Relaxed point defects in SbSeS5 (P1)

Each is one defect in a periodic cell, named by the atoms that it adds and removes. Nearby atoms may have rearranged, and its site needn't be the most stable one. Unless it was free, the lattice is the bulk crystal's, which may come from another functional.

One interstitial H atom (HS40Sb8Se8, charge +1), loosely relaxed in r2SCAN+rVV10:
57
Lattice="-5.9719 -4.9093 7.9543 6.6783 -4.7592 8.9754 -3.5083 9.1257 9.6274" pbc="T T T"
S -1.361 1.167 3.348
S 2.715 -1.614 4.416
Se -0.514 -1.592 5.019
S -2.622 -1.424 5.694
H 1.504 -0.325 7.382
S 0.763 0.843 7.451
S 0.298 -2.925 8.325
S -2.333 2.08 8.384
S -1.567 -2.309 8.89
Sb -4.702 1.581 9.118
S 4.802 -2.257 9.422
S -0.546 4.722 9.824
Sb 1.56 1.709 9.919
Sb -3.389 8.517 9.936
S -1.433 1.179 9.997
S -1.377 -1.776 10.877
Sb -3.272 -4.4 11.043
S 5.016 -1.754 11.421
Sb 3.067 -4.316 11.619
S -1.076 -3.592 11.83
S -0.031 5.207 11.765
Sb -2.019 2.647 11.992
S -6.138 3.285 12.158
S 0.302 3.326 12.575
S 2.992 -6.436 12.949
S -5.053 -1.542 12.954
S -1.963 0.506 13.269
S 1.222 -1.347 13.422
Se -0.143 -6.385 13.632
S -3.864 5.54 13.715
S 4.344 0.506 13.802
Se -5.153 0.477 13.876
Se -3.754 -2.87 14.105
S -2.315 -6.245 14.154
Se 1.162 0.62 14.416
Se 2.516 -2.764 14.532
S -7.272 0.652 14.508
Se -2.49 4.211 14.844
S -0.971 0.815 15.025
S 1.243 -3.978 15.853
S -3.72 2.943 16.15
S 2.534 2.98 16.663
S 0.669 -7.829 16.803
S -2.109 -2.764 16.958
S -4.765 -0.903 17.021
S -7.008 4.083 17.113
S 1.808 -0.734 17.662
S -0.643 4.237 17.666
S -0.044 -0.121 18.251
Sb -2.986 3.752 18.393
S -1.108 -3.699 18.494
S -6.099 3.259 18.76
S 0.22 3.335 19.302
S 0.183 0.365 20.252
Sb -1.703 -2.253 20.489
S -3.568 0.79 22.249
Se -2.234 -0.636 23.319

One interstitial H atom (HS40Sb8Se8, charge -1), loosely relaxed in r2SCAN+rVV10:
57
Lattice="-5.9719 -4.9093 7.9543 6.6783 -4.7592 8.9754 -3.5083 9.1257 9.6274" pbc="T T T"
S -1.382 1.326 3.295
S 2.672 -1.605 4.587
Se -0.534 -1.52 5.304
S -2.697 -1.268 5.783
S 1.044 1.059 7.533
S 0.279 -3.147 8.334
S -2.286 1.932 8.325
S -1.555 -2.438 8.87
Sb -4.827 1.447 9.167
S -1.281 1.084 9.875
Sb -3.377 8.483 9.929
S -1.298 4.687 10.115
S -1.31 -1.863 10.841
Sb -3.288 -4.444 11.128
S 5.108 -1.632 11.243
Sb 3.039 -4.19 11.649
S -1.033 -3.682 11.796
Sb -2.138 2.25 11.916
S -5.949 3.173 12.065
S -0.766 5.151 12.072
S -0.046 3.333 12.713
S -4.903 -1.569 12.76
S 3.096 -6.33 12.944
S -1.698 0.191 13.306
S 1.489 -1.416 13.369
Se -0.097 -6.437 13.573
Se -4.954 0.393 13.763
Se -3.654 -2.974 13.958
S -4.073 5.611 13.963
S -2.22 -6.202 14.235
Se 1.494 0.587 14.273
S -7.087 0.532 14.389
Se 2.661 -2.879 14.579
S -0.63 0.783 14.933
Se -2.701 4.132 14.879
S 1.248 -4.021 15.799
H -3.289 -0.468 15.93
S -3.816 2.763 16.192
S -2.487 -1.327 16.608
S 0.768 -7.879 16.736
S 2.545 2.928 16.671
S -1.072 -7.152 17.239
S -5.478 -0.387 17.154
S -6.977 3.969 17.181
Sb -4.338 -2.576 17.597
S 2.015 -0.833 17.734
S -0.716 4.046 17.7
S -0.798 -3.508 18.216
S 0.241 -0.004 18.257
Sb -3.061 3.539 18.431
S -6.13 3.127 18.855
S 0.192 3.35 19.407
Sb -1.488 -2.434 20.242
S 0.421 0.312 20.307
S -1.389 -4.55 21.617
S -3.56 0.697 22.245
Se -2.216 -0.707 23.309

One interstitial H atom (HS40Sb8Se8, atomic moments summing to 0.7 μB), loosely relaxed in r2SCAN+rVV10:
57
Lattice="-5.9719 -4.9093 7.9543 6.6783 -4.7592 8.9754 -3.5083 9.1257 9.6274" pbc="T T T"
S -1.367 1.177 3.322
S 2.706 -1.566 4.424
Se -0.458 -1.584 5.095
S -2.592 -1.386 5.705
H -0.238 0.734 7.631
S 1.037 0.257 7.793
S 0.269 -3.023 8.35
S -2.268 1.977 8.391
S -1.544 -2.304 8.936
Sb -4.664 1.492 9.095
S 4.742 -2.237 9.415
Sb 1.581 1.549 9.844
S -0.518 4.665 9.757
Sb -3.377 8.586 9.944
S -1.467 1.19 10.117
S -1.26 -1.81 10.931
Sb -3.264 -4.293 11.155
S 4.966 -1.738 11.413
Sb 3.065 -4.334 11.607
S -0.094 5.268 11.689
S -0.964 -3.667 11.792
Sb -2.108 2.729 12.03
S -6.068 3.289 12.106
S 0.161 3.452 12.663
S -5.141 -1.33 12.834
S 3.073 -6.453 12.939
S -2.027 0.563 13.271
S 1.216 -1.317 13.437
Se -0.132 -6.412 13.554
Se -3.758 -2.654 13.818
S 4.314 0.594 13.776
S -3.88 5.546 13.796
Se -5.197 0.627 13.903
S -2.268 -6.259 14.144
Se 1.109 0.645 14.439
Se 2.533 -2.74 14.514
S -7.338 0.751 14.504
Se -2.582 4.131 14.925
S -1.032 0.81 15.032
S 1.293 -4.013 15.807
S -3.84 2.866 16.202
S 2.544 3.028 16.677
S 0.624 -7.767 16.792
S -2.079 -2.902 16.892
S -4.765 -1.026 16.965
S -7.011 4.183 17.144
S 1.903 -0.817 17.623
S -0.748 4.161 17.676
S 0.067 -0.133 18.186
S -1.023 -3.689 18.47
Sb -3.112 3.667 18.456
S -6.12 3.325 18.789
S 0.199 3.322 19.292
S 0.296 0.372 20.181
Sb -1.646 -2.198 20.407
S -3.508 0.747 22.195
Se -2.184 -0.646 23.307

One S vacancy (S39Sb8Se8), loosely relaxed in r2SCAN+rVV10:
55
Lattice="-5.9719 -4.9093 7.9543 6.6783 -4.7592 8.9754 -3.5083 9.1257 9.6274" pbc="T T T"
S -1.333 1.19 3.346
S 2.698 -1.626 4.516
Se -0.504 -1.543 5.136
S -2.637 -1.36 5.737
S 0.89 0.844 7.381
S 0.183 -2.936 8.381
S -2.302 2.099 8.531
S -1.661 -2.324 8.988
Sb -4.709 1.648 9.122
S 4.76 -2.208 9.452
Sb 1.638 1.689 9.61
S -0.476 4.699 9.817
Sb -3.413 8.558 9.942
S -1.37 1.038 10.016
S -1.393 -1.818 10.984
Sb -3.262 -4.43 11.126
S 5.032 -1.719 11.446
Sb 3.092 -4.295 11.634
S -0.177 5.135 11.81
S -1.032 -3.664 11.855
S -6.219 3.325 12.093
Sb -1.897 2.276 12.189
S 0.294 3.308 12.656
S -5.046 -1.57 12.776
S 3.048 -6.414 12.956
S 1.367 -1.488 13.148
Se -5.092 0.5 13.487
Se -0.144 -6.366 13.609
S -1.458 0.464 13.834
S -3.907 5.6 13.798
Se -3.766 -2.899 14.024
S 4.194 0.657 13.969
Se 0.757 0.414 14.133
S -2.282 -6.207 14.218
S -7.102 0.805 14.431
Se 2.598 -2.691 14.537
Se -2.554 4.24 14.905
S 1.275 -3.909 15.82
S -3.767 2.923 16.18
S 2.55 2.975 16.667
S 0.611 -7.785 16.789
S -1.98 -2.742 16.85
S -4.621 -0.771 17.06
S -7.018 4.111 17.19
S 1.81 -0.669 17.632
S -0.725 4.267 17.7
S -0.054 -0.043 18.168
Sb -3.076 3.735 18.437
S -1.134 -3.655 18.49
S -6.136 3.209 18.813
S 0.191 3.366 19.304
S 0.142 0.403 20.179
Sb -1.807 -2.193 20.456
S -3.554 0.788 22.264
Se -2.211 -0.614 23.347

One S vacancy (S39Sb8Se8, charge -1, atomic moments summing to 0.6 μB), loosely relaxed in r2SCAN+rVV10:
55
Lattice="-5.9719 -4.9093 7.9543 6.6783 -4.7592 8.9754 -3.5083 9.1257 9.6274" pbc="T T T"
S -1.189 1.04 3.371
Se -0.451 -1.646 5.196
S -2.594 -1.464 5.787
S 0.661 0.892 7.409
S -2.453 2.462 8.432
S 0.371 -2.931 8.479
S -1.506 -2.253 8.886
Sb -4.806 1.906 9.008
S 4.792 -2.308 9.538
Sb 1.466 1.609 9.669
S -1.571 1.309 9.901
Sb -3.382 8.444 9.95
S -1.459 -1.64 10.861
Sb -3.384 -4.278 11.18
S 5.187 -1.841 11.523
Sb 3.181 -4.37 11.697
S -0.088 5.284 11.756
S -1.192 -3.403 11.907
S -6.364 3.226 12.031
Sb -2.172 2.459 12.119
S -3.221 -6.445 12.429
S 0.079 3.447 12.634
S -4.884 -1.487 12.863
S 1.573 -1.539 12.879
S 3.109 -6.508 12.997
Se 1.212 0.482 13.493
S -1.717 0.599 13.499
Se -0.104 -6.36 13.654
Se -4.724 0.512 13.715
S -3.884 5.487 13.882
Se -3.815 -3.017 14.102
S 4.465 0.459 14.148
S -2.262 -6.153 14.203
Se 2.66 -2.762 14.427
S -6.856 0.86 14.532
Se -2.557 4.114 15.003
S 1.232 -3.802 15.754
S -3.786 2.893 16.348
S 2.583 2.911 16.672
S 0.6 -7.915 16.79
S -2.101 -3.067 16.916
S -4.372 -0.828 17.22
S -7.01 4.107 17.174
S 1.438 -0.466 17.429
S -6.19 -0.036 17.688
S -0.677 4.215 17.775
S -0.439 -0.116 18.165
S -1.227 -3.896 18.582
Sb -3.026 3.74 18.559
S -6.106 3.388 18.874
S 0.258 3.271 19.346
S -0.164 0.284 20.172
Sb -1.954 -2.508 20.566
S -3.584 0.785 22.311
Se -2.23 -0.641 23.35

One S vacancy (S39Sb8Se8, charge -2), loosely relaxed in r2SCAN+rVV10:
55
Lattice="-5.9719 -4.9093 7.9543 6.6783 -4.7592 8.9754 -3.5083 9.1257 9.6274" pbc="T T T"
S -1.237 1.108 3.369
Se -0.397 -1.654 5.203
S -2.545 -1.449 5.793
S 0.684 0.846 7.301
S -2.417 2.476 8.357
S 0.366 -2.939 8.487
S -1.52 -2.274 8.86
Sb -4.767 1.966 8.989
S 4.806 -2.256 9.526
Sb 1.424 1.494 9.624
S -1.58 1.272 9.816
S -0.235 4.794 9.814
Sb -3.394 8.468 9.968
S -1.499 -1.614 10.834
Sb -3.384 -4.259 11.198
S 5.187 -1.77 11.502
Sb 3.137 -4.355 11.71
S -0.057 5.151 11.847
S -1.186 -3.364 11.891
S -6.34 3.13 12.045
Sb -2.193 2.359 12.074
S -3.186 -6.409 12.468
S 1.671 -1.594 12.719
S 0.098 3.295 12.686
S -5.028 -1.388 12.904
Se 1.516 0.556 12.932
S 3.153 -6.499 13.01
S -1.969 0.439 13.352
Se -0.065 -6.299 13.683
Se -4.773 0.552 13.862
S -3.871 5.474 13.889
Se -3.866 -2.942 14.02
S -2.223 -6.075 14.235
Se 2.68 -2.741 14.373
S 4.348 0.514 14.351
S -6.923 0.914 14.697
Se -2.567 4.077 15.007
S 1.161 -3.647 15.72
S -3.806 2.882 16.367
S 2.567 2.963 16.688
S 0.615 -7.887 16.801
S -2.115 -3.081 16.918
S -4.406 -0.922 17.248
S -7.004 4.072 17.219
S 1.527 -0.375 17.535
S -0.683 4.186 17.799
S -0.388 -0.089 18.213
S -1.108 -3.833 18.544
Sb -3.03 3.735 18.574
S -6.129 3.336 18.928
S 0.263 3.258 19.375
S -0.156 0.196 20.245
Sb -2.044 -2.611 20.603
S -3.559 0.833 22.349
Se -2.215 -0.606 23.376

One S vacancy (S39Sb8Se8, charge +2), loosely relaxed in r2SCAN+rVV10:
55
Lattice="-5.9719 -4.9093 7.9543 6.6783 -4.7592 8.9754 -3.5083 9.1257 9.6274" pbc="T T T"
S -1.295 1.11 3.33
S 2.716 -1.589 4.599
Se -0.474 -1.622 5.253
S -2.638 -1.468 5.74
S 0.934 0.831 7.4
S -2.315 1.996 8.254
S 0.226 -2.865 8.826
Sb -4.674 1.526 9.051
S 4.74 -2.227 9.464
Sb 1.677 1.694 9.631
S -0.405 4.719 9.793
S -1.413 1.093 9.856
Sb -3.45 8.554 9.907
S -1.412 -2.387 9.957
Sb -3.395 -4.38 11.165
S 5.038 -1.781 11.466
Sb 3.114 -4.342 11.669
S -1.211 -3.37 11.75
S -0.106 5.169 11.788
Sb -2.023 2.509 11.852
S -6.195 3.34 12.208
S 0.197 3.304 12.632
S -5.099 -1.531 12.836
S 3.093 -6.507 12.937
S -1.875 0.262 12.906
S 1.324 -1.385 13.303
Se -0.092 -6.333 13.672
Se -5.048 0.471 13.731
S -3.859 5.624 13.721
S 4.331 0.584 13.889
Se -3.782 -2.894 14.01
S -2.239 -6.011 14.232
Se 1.072 0.481 14.438
Se 2.553 -2.809 14.482
S -7.125 0.782 14.477
S -1.129 0.472 14.794
Se -2.566 4.196 14.812
S 1.201 -3.964 15.767
S -3.908 3.108 16.166
S 2.516 3.048 16.605
S 0.587 -7.787 16.774
S -1.93 -2.775 16.846
S -4.542 -0.789 17.086
S -7.046 4.16 17.183
S -0.744 4.32 17.631
S 1.878 -0.778 17.692
S 0.019 -0.126 18.237
Sb -3.061 3.761 18.416
S -1.05 -3.689 18.465
S -6.141 3.334 18.825
S 0.145 3.383 19.224
S 0.244 0.387 20.219
Sb -1.729 -2.246 20.445
S -3.658 0.876 22.221
Se -2.292 -0.546 23.259

One interstitial Cl atom (ClS40Sb8Se8, charge -1), loosely relaxed in r2SCAN+rVV10:
57
Lattice="-5.9719 -4.9093 7.9543 6.6783 -4.7592 8.9754 -3.5083 9.1257 9.6274" pbc="T T T"
Sb 0.021 -0.095 0.296
S -1.243 1.065 3.365
Se -0.337 -1.573 4.889
S -2.401 -1.413 5.74
S 0.887 0.706 7.48
S -0.055 -3.266 7.671
S -2.347 1.736 8.493
S -1.003 -2.078 8.992
S -2.821 -5.327 9.067
Sb -4.71 1.295 9.217
S 4.163 -2.29 9.738
Sb 1.622 1.499 9.72
Cl -4.529 -2.354 9.835
S -0.387 4.615 9.758
S -1.508 0.934 10.194
S 0.238 -2 10.655
Sb -2.684 -3.64 10.995
S 0.085 -3.96 11.278
S 4.848 -1.828 11.641
Sb 3.14 -4.461 11.715
S -0.18 5.153 11.743
S -3.244 -5.985 11.919
Sb -2.114 2.548 12.036
S -6.137 3.202 12.222
S 0.159 3.329 12.655
S 3.128 -6.585 13.093
S -5.336 -1.45 13.124
Se -0.204 -6.428 13.273
S -2.081 0.416 13.339
S -3.794 5.554 13.633
S 1.113 -1.472 13.66
S -2.344 -6.127 13.756
S 4.19 0.577 13.95
Se -3.952 -2.851 14.111
Se -5.342 0.53 14.092
Se 1.021 0.546 14.583
Se 2.5 -2.873 14.663
S -7.483 0.785 14.68
Se -2.524 4.108 14.8
S -1.129 0.72 15.12
S 1.311 -4.235 15.912
S -3.771 2.766 16.004
S -0.203 -7.55 16.492
S 2.493 3.118 16.763
S -1.992 -2.948 16.944
S -7.153 4.624 17.009
S -4.51 -0.966 17.174
S 1.831 -1.007 17.72
S -0.834 4.184 17.843
S 0.006 -0.286 18.275
Sb -3.235 3.589 18.356
S -1.114 -3.811 18.59
S 0.123 3.181 19.348
S 0.246 0.268 20.257
Sb -1.719 -2.26 20.502
S -3.584 0.669 22.038
Se -2.275 -0.633 23.288

One interstitial Cl atom (ClS40Sb8Se8, charge +1), loosely relaxed in r2SCAN+rVV10:
57
Lattice="-5.9719 -4.9093 7.9543 6.6783 -4.7592 8.9754 -3.5083 9.1257 9.6274" pbc="T T T"
S -1.466 1.499 3.148
S 2.65 -1.681 4.61
Se -0.659 -1.844 5.021
S -2.813 -1.534 5.369
S 1.097 0.809 7.356
S -5.275 -2.889 7.963
S 0.215 -3.495 8.178
S -2.423 1.871 8.368
S -1.426 -2.58 8.96
Sb -4.8 1.366 8.951
S 3.988 -4.43 9.366
Sb 1.489 1.923 9.589
S -1.526 0.921 9.946
Sb -3.206 8.711 9.947
S -0.973 4.654 9.968
S -0.918 -2.068 10.888
Sb -3.121 -4.425 11.355
Sb 2.862 -3.834 11.621
S -0.734 -3.92 11.808
Sb -2.096 2.35 11.932
S -6.097 2.996 11.918
S -0.373 5.091 11.891
S 2.961 -6.161 12.502
S 0.126 3.22 12.618
S -4.842 -1.71 12.658
S -1.821 0.214 13.189
S 1.308 -1.344 13.42
Se -5.075 0.285 13.54
Se -0.132 -6.622 13.572
S 4.339 0.278 13.702
S -4.009 5.186 13.866
Se -3.55 -2.932 14.015
S -2.226 -6.517 14.288
S -7.142 0.331 14.328
Se 2.565 -2.833 14.496
Se 1.218 0.58 14.474
S -0.958 0.658 14.978
Se -2.614 3.905 14.992
S 1.234 -4.151 15.654
S -3.69 2.423 16.241
S 2.797 3.008 16.736
S -5.234 -0.681 16.907
S -0.333 -6.618 17.142
S -2.206 -2.094 17.058
S -6.772 3.997 17.134
Cl 1.383 -1.133 17.43
S -0.575 3.499 17.736
S 0.084 1.556 17.929
S -1.313 -3.512 18.252
Sb -3.462 3.26 18.583
S -6.062 3.13 18.857
S -0.652 -6.338 19.185
S -1.084 0.661 19.381
Sb -1.759 -2.435 20.471
S 0.106 0.254 20.999
S -3.48 0.541 22.203
Se -1.991 -0.689 23.286

One interstitial Cl atom (ClS40Sb8Se8, atomic moments summing to 0.7 μB), loosely relaxed in r2SCAN+rVV10:
57
Lattice="-5.9719 -4.9093 7.9543 6.6783 -4.7592 8.9754 -3.5083 9.1257 9.6274" pbc="T T T"
S -1.373 1.06 3.34
Se -0.426 -1.619 5.145
S -2.555 -1.402 5.777
S 0.882 0.743 7.527
S 0.371 -3.028 8.362
S -2.366 2.158 8.426
S -1.432 -2.245 8.907
Sb -4.792 1.634 8.966
S 4.561 -2.346 9.487
Sb 1.661 1.572 9.739
Cl -4.371 -0.618 9.841
Sb -3.427 8.564 9.904
S -1.421 1.286 10.011
S -1.19 -1.756 10.901
Sb -3.272 -4.263 11.144
S 4.89 -1.853 11.478
Sb 3.057 -4.453 11.651
S -0.138 5.3 11.689
S -0.996 -3.597 11.821
Sb -2.14 2.698 11.969
S -5.95 3.134 12.019
S -3.256 -6.465 12.338
S 0.086 3.499 12.672
S 3.092 -6.539 13.037
S -5.116 -1.563 13.047
S -2.058 0.54 13.234
S 1.222 -1.283 13.329
Se -0.126 -6.429 13.526
S 4.353 0.496 13.809
S -3.881 5.52 13.827
Se -5.186 0.433 13.988
S -2.266 -6.279 14.111
Se -3.818 -2.966 14.15
Se 1.11 0.696 14.268
Se 2.556 -2.65 14.481
S -7.33 0.664 14.553
S -1.007 0.851 14.949
Se -2.609 4.067 14.934
S 1.333 -4.016 15.686
S -3.892 2.857 16.243
S 2.593 2.96 16.621
S 0.417 -7.814 16.741
S -1.95 -2.97 16.865
S -7.07 4.277 17.167
S -4.275 -0.877 17.27
S 1.498 -0.514 17.356
S -6.13 -0.127 17.643
S -0.722 4.014 17.694
S -0.203 -0.079 18.314
S -1.048 -3.844 18.497
Sb -3.1 3.66 18.47
S -6.174 3.4 18.798
S 0.194 3.189 19.335
S 0.337 0.287 20.303
Sb -1.581 -2.311 20.432
S -3.493 0.727 22.173
Se -2.152 -0.637 23.31

One interstitial Cu atom (CuS40Sb8Se8, charge +1), loosely relaxed in r2SCAN+rVV10:
57
Lattice="-5.9719 -4.9093 7.9543 6.6783 -4.7592 8.9754 -3.5083 9.1257 9.6274" pbc="T T T"
S -1.45 1.218 3.136
S 2.636 -1.505 4.562
Se -0.589 -1.435 5.071
S -2.76 -1.322 5.567
S 0.977 0.885 7.385
S 0.113 -2.967 8.223
S -2.088 2.072 8.608
S -1.652 -2.232 8.936
S 4.67 -2.214 9.235
Sb -4.481 1.61 9.234
Sb 1.833 1.556 9.636
Sb -3.666 8.469 9.87
S -1.169 1.122 10.18
S -0.326 4.576 10.179
S -1.267 -1.822 10.933
Sb -3.303 -4.336 11.119
S 4.968 -1.697 11.213
Sb 2.941 -4.221 11.483
S -0.993 -3.725 11.707
Sb -1.899 2.563 12.147
S -0.108 5.237 12.106
S -6.062 3.323 12.167
S 3.002 -6.378 12.751
S -4.992 -1.395 12.918
S 0.211 3.434 13.192
S 1.276 -1.56 13.495
Se -0.13 -6.313 13.567
S -1.919 0.557 13.643
S -3.979 5.777 13.642
Se -3.704 -2.812 14.032
Se -5.254 0.479 14.055
S -2.256 -6.112 14.212
Se 1.461 0.463 14.289
S -7.449 0.506 14.405
Se 2.653 -2.935 14.582
Se -2.768 4.296 14.777
S -0.596 0.861 15.19
Cu 0.099 3.072 15.64
S 1.451 -4.069 16.018
S -4.064 2.996 15.988
S 2.311 2.942 16.48
S 0.501 -7.903 16.637
S -1.857 -2.707 16.771
S -7.23 3.995 17.142
S -0.876 4.226 17.423
S -4.433 -0.866 17.463
S 2.001 -0.726 17.684
S 0.13 -0.126 18.224
Sb -3.31 3.696 18.245
S -0.908 -3.601 18.369
S -6.285 3.221 18.796
S -0.024 3.38 19.127
S 0.288 0.387 20.216
Sb -1.597 -2.21 20.351
S -1.511 -4.438 21.485
S -3.543 0.849 22.192
Se -2.309 -0.638 23.259

One interstitial Cu atom (CuS40Sb8Se8, charge -1), relaxed in r2SCAN+rVV10:
57
Lattice="-5.9719 -4.9093 7.9543 6.6783 -4.7592 8.9754 -3.5083 9.1257 9.6274" pbc="T T T"
S -1.431 1.168 3.243
Se -0.237 -1.551 4.895
S -2.447 -1.52 5.471
S 0.901 0.621 7.399
S -0.227 -3.084 8.162
S -2.161 1.997 8.358
S -1.897 -2.304 9.011
Sb -4.479 1.591 9.118
S 4.843 -2.136 9.372
Sb 1.502 1.395 9.712
S -0.313 4.653 9.824
Sb -3.403 8.617 10.015
S -1.283 1.229 10.06
S -1.398 -1.665 10.916
Sb -3.338 -4.318 11.281
S 4.944 -1.716 11.399
Sb 3.018 -4.387 11.489
S 0.003 5.233 11.779
S -1.118 -3.472 11.91
S -6.241 3.424 12.079
Sb -2.17 2.895 12.26
S -3.018 -6.458 12.553
S 3.262 -6.559 12.697
S 0.182 3.435 12.779
S -5.132 -1.462 13.042
S -3.508 5.94 13.151
S -2.02 0.643 13.308
Se 0.186 -6.369 13.546
S 1.209 -1.27 13.466
S 4.352 0.584 13.825
Se -5.167 0.527 14.002
Se -3.848 -2.931 14.145
S -1.921 -6.096 14.227
Se 2.531 -2.75 14.488
Se 1.168 0.674 14.482
Se -3.267 4.034 14.508
S -7.317 0.771 14.56
S -1.039 0.84 15.113
S 1.324 -3.939 15.879
Cu -1.714 2.678 16.123
S 0.732 -7.728 16.85
S 2.539 3.056 16.753
S -2.052 -2.952 16.854
S -3.759 2.166 16.892
S -4.502 -1.067 17.21
S -6.987 4.085 17.244
S -0.926 4.306 17.546
S 2.047 -0.738 17.642
S 0.104 -0.191 18.005
S -1.083 -3.681 18.506
Sb -3.311 3.685 18.664
S -6.144 3.32 18.96
S 0.168 3.414 19.077
S 0.113 0.4 19.978
Sb -1.783 -2.223 20.418
S -3.373 0.75 22.263
Se -2.117 -0.711 23.372

One interstitial Cu atom (CuS40Sb8Se8, atomic moments summing to 0.7 μB), loosely relaxed in r2SCAN+rVV10:
57
Lattice="-5.9719 -4.9093 7.9543 6.6783 -4.7592 8.9754 -3.5083 9.1257 9.6274" pbc="T T T"
S -1.415 1.147 3.253
Se -0.273 -1.602 5.059
S -2.507 -1.427 5.549
S 0.912 0.692 7.412
S -0.21 -3.133 8.165
S -2.223 2.01 8.375
S -1.872 -2.319 8.988
Sb -4.576 1.544 9.086
S 4.837 -2.149 9.385
Sb 1.589 1.478 9.694
S -0.331 4.68 9.828
S -1.363 1.205 10.05
Sb -3.4 8.638 9.988
S -1.353 -1.707 10.902
Sb -3.326 -4.329 11.298
S 4.96 -1.737 11.413
Sb 3.039 -4.409 11.497
S -0.012 5.242 11.795
S -1.07 -3.52 11.863
Sb -2.047 2.787 12.091
S -6.224 3.405 12.091
S -3.043 -6.459 12.58
S 3.297 -6.56 12.743
S 0.245 3.421 12.745
S -5.116 -1.466 12.999
S -1.949 0.587 13.263
S -3.573 5.858 13.384
Se 0.188 -6.367 13.519
S 1.197 -1.208 13.47
Se -5.156 0.541 13.914
S 4.315 0.604 13.852
Se -3.821 -2.893 14.128
S -1.912 -6.092 14.229
Se 2.496 -2.709 14.479
Se 1.173 0.713 14.535
S -7.281 0.787 14.544
Se -3.364 3.799 14.511
S -1.045 0.847 15.097
S 1.264 -3.933 15.819
Cu -1.704 2.799 16.025
S 2.541 3.07 16.731
S 0.731 -7.703 16.839
S -3.781 2.228 16.814
S -2.02 -2.916 16.875
S -4.502 -0.981 17.192
S -6.978 4.098 17.239
S -0.947 4.283 17.582
S 2.007 -0.765 17.662
S 0.088 -0.169 18.044
S -1.064 -3.682 18.523
Sb -3.324 3.678 18.667
S -6.144 3.317 18.952
S 0.173 3.372 19.089
S 0.133 0.399 20.024
Sb -1.78 -2.203 20.44
S -3.371 0.758 22.236
Se -2.112 -0.696 23.356

One interstitial Cu atom (CuS40Sb8Se8, charge +3), loosely relaxed in r2SCAN+rVV10:
57
Lattice="-5.9719 -4.9093 7.9543 6.6783 -4.7592 8.9754 -3.5083 9.1257 9.6274" pbc="T T T"
S -1.562 1.228 3.427
S 2.649 -1.513 4.56
Se -0.555 -1.753 5.242
S -2.68 -1.556 5.845
S 0.74 1.003 7.089
S -5.56 -3.156 7.99
S 0.203 -3.278 8.294
S -2.523 2.305 8.521
S -1.521 -2.429 8.968
Sb -4.886 1.813 9.198
Sb 1.469 1.709 9.386
Sb -3.023 8.43 9.95
S -1.628 1.175 9.981
S -0.586 4.733 10.025
S -1.1 -1.852 10.899
S 4.923 -1.831 11.241
Sb -3.227 -4.272 11.268
S -0.904 -3.675 11.867
Sb 2.82 -4.287 11.963
Sb -1.919 2.593 12.044
S 0.033 5.11 11.959
S -5.039 -1.238 12.62
S 0.404 3.189 12.655
S 2.965 -6.516 13.074
S 1.5 -1.509 13.299
S -1.907 0.373 13.253
Se -5.188 0.683 13.668
Se -0.232 -6.428 13.824
Se -3.85 -2.683 13.852
S -3.966 5.317 14.044
Se 1.431 0.453 14.24
S -2.385 -6.23 14.318
S -7.324 0.781 14.258
Se 2.574 -2.959 14.643
S -0.741 0.356 14.918
Se -2.402 4.195 15.08
S 1.074 -3.862 15.965
S -3.214 2.546 16.412
S -2.149 -2.65 16.67
Cu -1.06 1.77 16.716
S 2.694 2.934 16.772
S -4.868 -0.745 16.995
S -6.653 3.91 17.093
S -0.827 -7.331 17.243
S 1.6 -0.482 17.682
S -0.678 3.685 17.843
S -0.328 0.082 18.05
S -1.297 -3.417 18.379
Sb -3.326 3.544 18.819
S -5.941 3.207 18.901
S 0.511 3.733 19.42
S -0.328 0.806 20.03
Sb -1.999 -1.979 20.347
S 0.206 -0.911 20.974
S -1.6 -4.186 21.437
S -3.673 0.741 22.396
Se -2.225 -0.642 23.327

One interstitial Na atom (NaS40Sb8Se8, charge +1), loosely relaxed in r2SCAN+rVV10:
57
Lattice="-5.9719 -4.9093 7.9543 6.6783 -4.7592 8.9754 -3.5083 9.1257 9.6274" pbc="T T T"
S -1.283 1.128 3.296
S 2.747 -1.7 4.372
Se -0.441 -1.591 5.12
S -2.564 -1.328 5.745
S 1.04 0.757 7.381
S -0.133 -3.034 8.225
S -2.172 1.93 8.346
S -1.851 -2.327 9.052
Sb -4.541 1.478 9.078
S 4.577 -2.221 9.505
Sb 1.798 1.565 9.616
S -0.276 4.629 9.676
Sb -3.511 8.63 9.925
S -1.31 1.112 10.022
S -1.333 -1.837 11.006
Sb -3.284 -4.385 11.154
S 5.059 -1.75 11.46
S -0.131 5.234 11.639
Sb 3.098 -4.31 11.656
S -0.986 -3.726 11.794
Sb -2.038 2.573 11.936
S -5.959 3.267 12.074
S 0.18 3.44 12.645
S -5.016 -1.458 12.922
S 3.128 -6.436 12.97
S -1.9 0.503 13.324
S 1.308 -1.367 13.403
Se -0.029 -6.461 13.451
S -3.983 5.558 13.802
Se -5.1 0.504 13.913
Se -3.707 -2.876 14.034
S -2.172 -6.45 14.072
Se 1.294 0.612 14.35
Se 2.632 -2.779 14.503
S -7.251 0.701 14.469
Se -2.735 4.065 14.887
S -0.831 0.879 15.019
Na 0.376 4.442 15.41
S 1.398 -4.056 15.795
S -3.903 2.791 16.235
S 0.364 -7.772 16.641
S 2.561 2.988 16.597
S -1.839 -2.849 16.795
S -4.368 -0.901 17.134
S -7.125 4.241 17.162
S 1.972 -0.838 17.565
S -0.934 4.333 17.829
S 0.144 -0.163 18.166
S -0.919 -3.721 18.413
Sb -3.329 3.687 18.496
S -6.248 3.282 18.755
S 0.108 3.33 19.286
S 0.402 0.349 20.159
Sb -1.524 -2.242 20.348
S -1.534 -4.359 21.674
S -3.297 0.697 22.093
Se -2.043 -0.707 23.309
